Relaxed crystal structures

AgSnCl3 (R3c), relaxed in r2SCAN+rVV10:
{"group": "R3c", "cell": {"a": 7.31, "c": 17.504}, "sites": [["Ag", "6a", 0, 0, 0], ["Sn", "6a", 0, 0, 0.2147], ["Cl", "18b", 0.0359, 0.4081, 0.285]]}

KSnCl3 (R3c), relaxed in r2SCAN+rVV10:
{"group": "R3c", "cell": {"a": 8.016, "c": 16.484}, "sites": [["K", "6a", 0, 0, 0], ["Sn", "6a", 0, 0, 0.244], ["Cl", "18b", 0.0835, 0.3998, 0.3168]]}

TlPbCl3 (R3c), relaxed in r2SCAN+rVV10:
{"group": "R3c", "cell": {"a": 7.993, "c": 16.83}, "sites": [["Tl", "6a", 0, 0, 0], ["Pb", "6a", 0, 0, 0.2476], ["Cl", "18b", 0.0851, 0.3819, 0.308]]}

MgInCl3 (R-3c), relaxed in r2SCAN+rVV10:
{"group": "R-3c", "cell": {"a": 7, "c": 16.994}, "sites": [["Mg", "6b", 0, 0, 0], ["In", "6a", 0, 0, 0.25], ["Cl", "18e", 0.4613, 0, 0.25]]}

MgGaCl3 (R3c), relaxed in r2SCAN+rVV10:
{"group": "R3c", "cell": {"a": 6.918, "c": 16.868}, "sites": [["Ga", "6a", 0, 0, 0], ["Mg", "6a", 0, 0, 0.2252], ["Cl", "18b", 0.1022, 0.3398, 0.3031]]}

ArBiCl3 (R3m), relaxed in r2SCAN+rVV10:
{"group": "R3m", "cell": {"a": 7.594, "c": 9.488}, "sites": [["Ar", "3a", 0, 0, 0], ["Bi", "3a", 0, 0, 0.4769], ["Cl", "9b", 0.1666, 0.8334, 0.3334]]}

HeBiCl3 (R3c), relaxed in r2SCAN+rVV10:
{"group": "R3c", "cell": {"a": 6.892, "c": 18.513}, "sites": [["He", "6a", 0, 0, 0], ["Bi", "6a", 0, 0, 0.1708], ["Cl", "18b", -0.0114, 0.3036, 0.2496]]}

PbInCl3 (R3c), relaxed in r2SCAN+rVV10:
{"group": "R3c", "cell": {"a": 8.076, "c": 15.329}, "sites": [["In", "6a", 0, 0, 0], ["Pb", "6a", 0, 0, 0.263], ["Cl", "18b", 0.0931, 0.397, 0.3031]]}

TlGeCl3 (R3c), relaxed in r2SCAN:
{"group": "R3c", "cell": {"a": 8.024, "c": 16.44}, "sites": [["Tl", "6a", 0, 0, 0], ["Ge", "6a", 0, 0, 0.2392], ["Cl", "18b", 0.1056, 0.405, 0.3269]]}

InSnCl3 (R3c), relaxed in r2SCAN+rVV10:
{"group": "R3c", "cell": {"a": 8.131, "c": 15.476}, "sites": [["In", "6a", 0, 0, 0], ["Sn", "6a", 0, 0, 0.2542], ["Cl", "18b", 0.0949, 0.4057, 0.3153]]}

LiPbCl3 (R3c), relaxed in r2SCAN+rVV10:
{"group": "R3c", "cell": {"a": 6.881, "c": 17.318}, "sites": [["Li", "6a", 0, 0, 0], ["Pb", "6a", 0, 0, 0.2102], ["Cl", "18b", 0.0084, 0.4139, 0.2604]]}
